Relaxed structures: HfNbTe4

In HfNbTe4, one Nb atom in 4 was replaced by Al, Ta or Bi. All runs used one cell of 24 atoms, in which the atoms and the lattice relaxed.

HfNbTe4 (P-3m1), relaxed in r2SCAN+D3(BJ):
{"group": "P-3m1", "cell": {"a": 3.825, "c": 13.586}, "sites": [["Hf", "1a", 0, 0, 0], ["Nb", "1b", 0, 0, 0.5], ["Te", "2d", "1/3", "2/3", 0.1331], ["Te", "2d", "1/3", "2/3", 0.6293]]}

Al substituting for Nb in HfNbTe4 (P-3m1), 1 in 4, relaxed in r2SCAN+D3(BJ):
{"group": "P-3m1", "cell": {"a": 7.78, "c": 13.404}, "sites": [["Al", "1b", 0, 0, 0.5], ["Hf", "1a", 0, 0, 0], ["Hf", "3e", 0, 0.5, 0], ["Nb", "3f", 0, 0.5, 0.5], ["Te", "2d", "1/3", "2/3", 0.3704], ["Te", "2d", "1/3", "2/3", 0.8669], ["Te", "6i", 0.1657, 0.3315, 0.6247], ["Te", "6i", 0.1667, 0.3334, 0.1326]]}

Al substituting for Nb in HfNbTe4 (P-3m1), 1 in 4, relaxed in rVV10:
{"group": "P-3m1", "cell": {"a": 7.906, "c": 13.305}, "sites": [["Al", "1b", 0, 0, 0.5], ["Hf", "1a", 0, 0, 0], ["Hf", "3e", 0, 0.5, 0], ["Nb", "3f", 0, 0.5, 0.5], ["Te", "2d", "1/3", "2/3", 0.3676], ["Te", "2d", "1/3", "2/3", 0.8643], ["Te", "6i", 0.1666, 0.3333, 0.1352], ["Te", "6i", 0.1668, 0.3336, 0.6269]]}

Ta substituting for Nb in HfNbTe4 (P-3m1), 1 in 4, relaxed in r2SCAN+D3(BJ):
{"group": "P-3m1", "cell": {"a": 7.655, "c": 13.587}, "sites": [["Hf", "1a", 0, 0, 0], ["Hf", "3e", 0, 0.5, 0], ["Nb", "3f", 0, 0.5, 0.5], ["Ta", "1b", 0, 0, 0.5], ["Te", "2d", "1/3", "2/3", 0.3707], ["Te", "2d", "1/3", "2/3", 0.867], ["Te", "6i", 0.1658, 0.3317, 0.6288], ["Te", "6i", 0.1667, 0.3334, 0.1329]]}

Ta substituting for Nb in HfNbTe4 (P-3m1), 1 in 4, relaxed in rVV10:
{"group": "P-3m1", "cell": {"a": 7.735, "c": 13.681}, "sites": [["Hf", "1a", 0, 0, 0], ["Hf", "3e", 0, 0.5, 0], ["Nb", "3f", 0, 0.5, 0.5], ["Ta", "1b", 0, 0, 0.5], ["Te", "2d", "1/3", "2/3", 0.369], ["Te", "2d", "1/3", "2/3", 0.8651], ["Te", "6i", 0.166, 0.3319, 0.6305], ["Te", "6i", 0.1667, 0.3334, 0.1349]]}

Bi substituting for Nb in HfNbTe4 (P-3m1), 1 in 4, relaxed in r2SCAN+D3(BJ):
{"group": "P-3m1", "cell": {"a": 7.895, "c": 13.419}, "sites": [["Bi", "1b", 0, 0, 0.5], ["Hf", "1a", 0, 0, 0], ["Hf", "3e", 0, 0.5, 0], ["Nb", "3f", 0, 0.5, 0.5], ["Te", "2d", "1/3", "2/3", 0.3725], ["Te", "2d", "1/3", "2/3", 0.8692], ["Te", "6i", 0.1668, 0.3335, 0.1308], ["Te", "6i", 0.1781, 0.3562, 0.6314]]}

Bi substituting for Nb in HfNbTe4 (P-3m1), 1 in 4, relaxed in rVV10:
{"group": "P-3m1", "cell": {"a": 8.002, "c": 13.41}, "sites": [["Bi", "1b", 0, 0, 0.5], ["Hf", "1a", 0, 0, 0], ["Hf", "3e", 0, 0.5, 0], ["Nb", "3f", 0, 0.5, 0.5], ["Te", "2d", "1/3", "2/3", 0.3702], ["Te", "2d", "1/3", "2/3", 0.8673], ["Te", "6i", 0.1668, 0.3336, 0.1329], ["Te", "6i", 0.1788, 0.3575, 0.634]]}
